Relaxed structures: I4/mcm CoSn2(101) on Pm-3n Mo3Si(110)

4 cells of CoSn2(101) on 3 of Mo3Si(110), with [10-1] along [1-11]; the film is strained by +1.9% and −4.9% in the plane and +1.1% along its normal. The learned potential PET-MAD placed the film on the substrate, for up to three pairs of terminations. DFT then relaxed up to 6 Å on each side of the interface, with the rest of the substrate held and the rest of the film rigid, and the same atoms of each slab alone.

The interface (24 Co, 72 Mo, 24 Si and 48 Sn atoms), relaxed in r2SCAN+rVV10:
168
Lattice="4.8845 6.9077 0 -9.7689 6.9077 0 0 0 38.4" pbc="T T F"
Si -2.437 3.529 6.532
Si 2.447 3.529 6.532
Si -4.877 6.836 6.528
Si 0.007 6.836 6.528
Si -2.437 10.437 6.532
Si -4.877 13.744 6.528
Mo -4.88 4.215 7.109
Mo 0.005 4.215 7.109
Mo -7.321 6.153 7.113
Mo -2.437 6.153 7.113
Mo 2.447 6.153 7.113
Mo -4.88 11.122 7.109
Mo -1.219 1.728 8.054
Mo 1.224 1.73 8.055
Mo -6.103 8.636 8.054
Mo -3.661 8.638 8.055
Mo -1.219 8.636 8.054
Mo 1.224 8.638 8.055
Mo -2.44 4.405 8.909
Mo 2.444 4.405 8.909
Mo -4.883 5.958 8.903
Mo 0.002 5.958 8.903
Mo -2.44 11.312 8.909
Mo -4.883 12.866 8.903
Si 0.002 3.447 9.734
Si -7.324 6.918 9.733
Si -2.439 6.918 9.733
Si 2.445 6.918 9.733
Si -4.882 10.354 9.734
Si 0.002 10.354 9.734
Mo 0.001 0.866 10.594
Mo -2.44 2.589 10.595
Mo -4.883 7.774 10.594
Mo 0.001 7.774 10.594
Mo -7.325 9.496 10.595
Mo -2.44 9.496 10.595
Mo -6.106 5.181 11.464
Mo -3.663 5.181 11.464
Mo -1.221 5.181 11.464
Mo 1.221 5.181 11.464
Mo 3.663 5.181 11.464
Mo -3.663 12.088 11.464
Mo 0 2.59 12.327
Mo -7.327 7.771 12.327
Mo -2.442 7.771 12.327
Mo 2.442 7.771 12.327
Mo -4.884 9.498 12.327
Mo 0 9.498 12.327
Si 0 0 13.191
Si -2.442 3.454 13.191
Si 2.442 3.454 13.191
Si -4.884 6.908 13.191
Si 0 6.908 13.191
Si -2.442 10.361 13.191
Mo -7.323 6.033 14.047
Mo 2.437 6.027 14.049
Mo -4.878 4.324 14.054
Mo -0.007 4.311 14.056
Mo -2.437 6.038 14.055
Mo -4.885 11.233 14.052
Mo -1.224 1.731 14.905
Mo 1.216 1.723 14.913
Mo -6.103 8.632 14.905
Mo -3.657 8.638 14.914
Mo -1.221 8.632 14.901
Mo 1.219 8.633 14.893
Mo -2.442 4.312 15.761
Mo 2.447 4.294 15.761
Mo -0.012 6.048 15.775
Mo -4.875 6.055 15.762
Mo -2.431 11.22 15.766
Mo -4.896 12.957 15.766
Si -4.874 3.463 16.629
Si -7.33 6.929 16.613
Si 2.433 6.899 16.588
Si -4.88 10.35 16.623
Si 0.003 3.443 16.652
Si -2.441 6.931 16.655
Mo -0.025 0.892 17.516
Mo -2.455 2.552 17.495
Mo -4.86 7.796 17.488
Mo 0 7.776 17.486
Mo -7.318 9.431 17.521
Mo -2.418 9.503 17.541
Mo -3.662 12.131 18.246
Mo -6.103 5.235 18.265
Mo -3.65 5.226 18.316
Mo -1.233 5.205 18.292
Mo 1.241 5.154 18.282
Mo -6.109 12.081 18.256
Mo 2.362 7.609 19.117
Mo -4.741 9.589 19.136
Mo -0.078 9.587 19.126
Mo 0.052 2.617 19.226
Mo -7.411 7.674 19.204
Mo -2.374 7.814 19.256
Co -0.043 6.874 19.996
Sn -2.511 3.345 20.246
Sn -7.099 10.254 20.299
Sn -4.968 7.073 20.37
Sn -4.968 13.68 20.413
Sn -2.502 10.842 20.517
Co -4.865 4.472 20.746
Sn 0.189 4.66 21.144
Co -4.913 11.193 21.095
Co 0.958 1.95 21.463
Sn -2.552 6.122 21.569
Sn -0.868 8.747 21.681
Sn 1.856 7.366 21.763
Sn -7.117 6.914 22.572
Sn 2.993 4.881 22.97
Co -4.548 6.833 23.112
Sn -4.512 9.434 23.071
Sn -2.012 3.148 23.159
Co -4.239 12.273 23.321
Co 0.573 3.629 23.448
Sn -4.985 4.29 23.455
Co 0.689 8.674 23.619
Sn 0.039 0.943 23.653
Sn -0.025 6.143 23.928
Sn -2.757 6.025 24.928
Sn -7.408 9.379 24.926
Sn -2.638 11.098 24.898
Sn 2.344 7.654 25.182
Co -3.238 3.418 25.442
Co -3.396 8.5 25.445
Co 1.694 4.999 25.5
Co -8.175 6.749 25.496
Sn -5.611 7.029 25.56
Sn -0.786 8.767 25.648
Sn -5.472 12.179 25.697
Sn -0.607 3.59 25.805
Sn 0.05 1.098 27.151
Sn -4.835 4.551 27.151
Sn 0.05 6.278 27.151
Sn -4.835 9.732 27.151
Co -2.229 4.782 27.455
Co 2.656 6.509 27.455
Co -7.113 8.236 27.455
Co -2.229 9.963 27.455
Sn -2.871 2.165 27.836
Sn 2.013 3.892 27.836
Sn -7.755 5.619 27.836
Sn -2.871 7.346 27.836
Sn -0.558 3.721 29.179
Sn -5.442 7.175 29.179
Sn -0.558 8.902 29.179
Sn -5.442 12.356 29.179
Co -1.179 1.072 29.468
Co -6.063 4.526 29.468
Co -1.179 6.252 29.468
Co -6.063 9.706 29.468
Sn -3.384 4.767 29.944
Sn 1.501 6.494 29.944
Sn -8.268 8.221 29.944
Sn -3.384 9.948 29.944
Co -0.165 2.632 31.398
Co -5.05 6.086 31.398
Co -0.165 7.813 31.398
Co -5.05 11.267 31.398
Sn -2.665 2.138 31.452
Sn 2.219 3.865 31.452
Sn -7.55 5.592 31.452
Sn -2.665 7.319 31.452
Sn -0.43 5.204 31.994
Sn 4.455 6.931 31.994
Sn -5.314 8.658 31.994
Sn -0.43 10.385 31.994

The strained slab of I4/mcm CoSn2(101) alone (24 Co and 48 Sn atoms), relaxed in r2SCAN+rVV10:
72
Lattice="4.8845 6.9077 0 -9.7689 6.9077 0 0 0 25.6" pbc="T T F"
Sn -0.159 4.611 7.211
Sn -5.043 8.065 7.211
Sn -0.159 9.792 7.21
Sn -5.043 13.246 7.21
Co -0.455 1.995 7.775
Co -5.339 5.449 7.775
Sn -2.846 5.919 7.758
Co -0.455 7.176 7.775
Sn 2.039 7.646 7.758
Sn -7.73 9.373 7.758
Co -5.339 10.629 7.775
Sn -2.846 11.1 7.758
Sn -2.082 3.298 9.252
Sn 2.803 5.025 9.252
Sn -6.966 6.752 9.252
Sn -2.082 8.479 9.252
Co 0.583 3.57 9.757
Co -4.301 7.024 9.756
Co 0.583 8.751 9.757
Co -4.301 12.205 9.757
Sn -0.035 0.92 10.011
Sn -4.919 4.374 10.011
Sn -0.035 6.101 10.011
Sn -4.919 9.555 10.011
Sn -2.611 5.94 11.397
Sn 2.273 7.667 11.397
Sn -7.495 9.394 11.397
Sn -2.611 11.121 11.397
Co -3.261 3.311 11.763
Co 1.624 5.038 11.763
Co -8.145 6.765 11.763
Co -3.261 8.492 11.763
Sn -0.655 3.549 12.067
Sn -5.539 7.003 12.067
Sn -0.655 8.73 12.067
Sn -5.539 12.184 12.067
Sn 0.06 1.077 13.499
Sn -4.825 4.531 13.499
Sn 0.059 6.258 13.499
Sn -4.825 9.711 13.499
Co -2.219 4.762 13.804
Co 2.666 6.489 13.804
Co -7.103 8.216 13.804
Co -2.219 9.943 13.804
Sn -2.861 2.144 14.185
Sn 2.023 3.871 14.185
Sn -7.746 5.598 14.185
Sn -2.861 7.325 14.185
Sn -0.548 3.7 15.527
Sn -5.432 7.154 15.527
Sn -0.548 8.881 15.527
Sn -5.432 12.335 15.527
Co -1.169 1.051 15.816
Co -6.053 4.505 15.816
Co -1.169 6.232 15.816
Co -6.053 9.685 15.816
Sn -3.374 4.747 16.292
Sn 1.511 6.474 16.292
Sn -8.258 8.201 16.292
Sn -3.374 9.928 16.292
Co -0.155 2.611 17.746
Co -5.04 6.065 17.746
Co -0.155 7.792 17.746
Co -5.04 11.246 17.746
Sn -2.655 2.117 17.8
Sn 2.229 3.844 17.8
Sn -7.54 5.571 17.8
Sn -2.655 7.298 17.8
Sn -0.42 5.184 18.342
Sn 4.465 6.911 18.342
Sn -5.304 8.637 18.342
Sn -0.42 10.364 18.342

The interface (24 Co, 72 Mo, 24 Si and 48 Sn atoms), relaxed in r2SCAN+rVV10:
168
Lattice="4.8845 6.9077 0 -9.7689 6.9077 0 0 0 40.32" pbc="T T F"
Si -4.877 6.823 7.237
Si 0.007 6.823 7.237
Si -4.877 13.731 7.237
Mo -7.321 6.243 7.936
Mo -2.437 6.243 7.936
Mo 2.447 6.243 7.936
Mo -4.878 4.251 7.998
Mo 0.006 4.251 7.998
Mo -4.878 11.159 7.998
Mo -1.197 1.677 8.865
Mo -8.566 8.586 8.868
Mo -6.082 8.585 8.865
Mo -3.682 8.586 8.868
Mo -1.197 8.585 8.865
Mo 1.203 8.586 8.868
Mo -2.442 4.346 9.507
Mo 2.442 4.346 9.507
Mo -2.442 11.253 9.507
Mo -4.885 5.957 9.661
Mo 0 5.957 9.661
Mo -4.885 12.865 9.661
Si 0 3.431 10.507
Si -7.326 6.879 10.516
Si -2.441 6.879 10.516
Si 2.443 6.879 10.516
Si -4.884 10.339 10.507
Si 0 10.339 10.507
Mo -2.442 2.606 11.329
Mo -7.326 9.514 11.329
Mo -2.442 9.514 11.329
Mo 0 0.858 11.369
Mo -4.884 7.766 11.369
Mo 0 7.766 11.369
Mo -6.111 5.164 12.216
Mo -3.661 5.163 12.214
Mo -1.227 5.164 12.216
Mo 1.223 5.163 12.214
Mo -6.111 12.072 12.216
Mo -3.661 12.07 12.214
Mo 0 2.59 13.069
Mo -7.327 7.771 13.069
Mo -2.442 7.771 13.069
Mo 2.442 7.771 13.069
Mo -4.884 9.498 13.069
Mo 0 9.498 13.069
Si 0 0 13.933
Si -2.442 3.454 13.933
Si 2.442 3.454 13.933
Si -4.884 6.908 13.933
Si 0 6.908 13.933
Si -2.442 10.361 13.933
Mo -4.884 4.317 14.796
Mo 0 4.317 14.796
Mo -7.327 6.044 14.796
Mo -2.442 6.044 14.796
Mo 2.442 6.044 14.796
Mo -4.884 11.225 14.796
Mo -6.106 8.629 15.64
Mo -1.225 8.627 15.641
Mo -1.212 1.709 15.652
Mo -8.548 8.62 15.652
Mo -3.675 8.627 15.652
Mo 1.222 8.629 15.658
Mo -2.438 4.282 16.503
Mo 2.443 4.289 16.471
Mo -4.896 6.068 16.506
Mo 0.004 6.051 16.504
Mo -2.454 11.207 16.49
Mo -4.872 12.964 16.52
Si 0.023 10.309 17.333
Si -0.008 3.398 17.36
Si -7.333 6.889 17.379
Si -2.439 6.913 17.35
Si 2.448 6.927 17.356
Si -4.869 10.338 17.39
Mo -7.303 9.432 18.2
Mo -2.451 9.453 18.209
Mo -2.42 2.497 18.303
Mo -4.888 7.827 18.316
Mo 0.007 7.813 18.305
Mo 0.024 0.88 18.354
Mo -6.133 5.088 18.907
Mo -3.669 5.162 18.947
Mo 3.641 5.152 18.942
Mo 1.213 5.139 18.955
Mo -1.212 5.18 18.987
Mo -3.682 12.057 19.126
Mo -2.503 7.695 19.918
Mo -0.02 2.772 19.979
Mo 2.499 7.492 19.974
Mo -7.368 7.686 19.951
Mo 0.032 9.672 19.97
Mo -4.831 9.628 20.116
Si -7.342 10.18 20.613
Si -2.419 3.675 20.659
Si -2.314 10.304 20.686
Sn -5.043 6.513 20.989
Sn -0.093 6.846 21.058
Co -2.538 5.894 21.457
Sn -5.737 12.202 21.655
Sn -0.891 1.565 22.26
Sn -7.845 6.399 22.335
Co -8.193 8.996 22.365
Co -3.62 10.934 22.384
Co 1.947 6.986 22.545
Sn -3.691 8.343 22.628
Sn 0.91 9.44 22.616
Sn 1.041 4.531 22.792
Sn -1.766 4.622 23.705
Sn -1.619 9.912 24
Sn -6.38 8.165 24.116
Co -2.25 2.035 24.456
Sn 3.056 6.195 24.545
Co -2.361 7.063 24.476
Co -7.135 5.401 24.585
Co 2.484 3.567 24.74
Sn 0.193 7.322 24.712
Sn -4.634 10.851 24.745
Sn -4.604 5.696 24.78
Sn 0.314 2.156 24.898
Sn -3.853 3.14 26.182
Sn -8.725 6.583 26.213
Sn -3.82 8.365 26.215
Sn 0.924 4.839 26.301
Co -6.114 6.857 26.637
Co -1.223 8.566 26.597
Co -1.27 3.325 26.672
Co -6.135 11.988 26.685
Sn -1.914 5.885 26.807
Sn -1.867 11.107 26.905
Sn 2.995 7.712 27.034
Sn -6.767 9.364 26.982
Sn 0.438 2.319 28.35
Sn -4.446 5.772 28.35
Sn 0.438 7.499 28.35
Sn -4.446 10.953 28.35
Co -0.213 4.853 28.655
Co -5.097 8.307 28.655
Co -0.213 10.034 28.655
Co -5.097 13.487 28.655
Sn -2.466 3.375 29.036
Sn 2.418 5.101 29.036
Sn -7.351 6.828 29.036
Sn -2.466 8.555 29.036
Sn -1.77 6.075 30.378
Sn 3.114 7.801 30.378
Sn -6.655 9.528 30.378
Sn -1.77 11.255 30.378
Co -4.061 4.606 30.667
Co 0.823 6.333 30.667
Co -8.945 8.06 30.667
Co -4.061 9.787 30.667
Sn 0.158 3.759 31.143
Sn -4.726 7.213 31.143
Sn 0.158 8.94 31.143
Sn -4.726 12.393 31.143
Co -2.928 6.082 32.598
Co 1.957 7.808 32.598
Co -7.812 9.535 32.598
Co -2.928 11.262 32.598
Sn -2.56 3.56 32.651
Sn 2.324 5.287 32.651
Sn -7.445 7.014 32.651
Sn -2.56 8.741 32.651
Sn -0.414 1.509 33.193
Sn -5.299 4.963 33.193
Sn -0.414 6.69 33.193
Sn -5.299 10.143 33.193
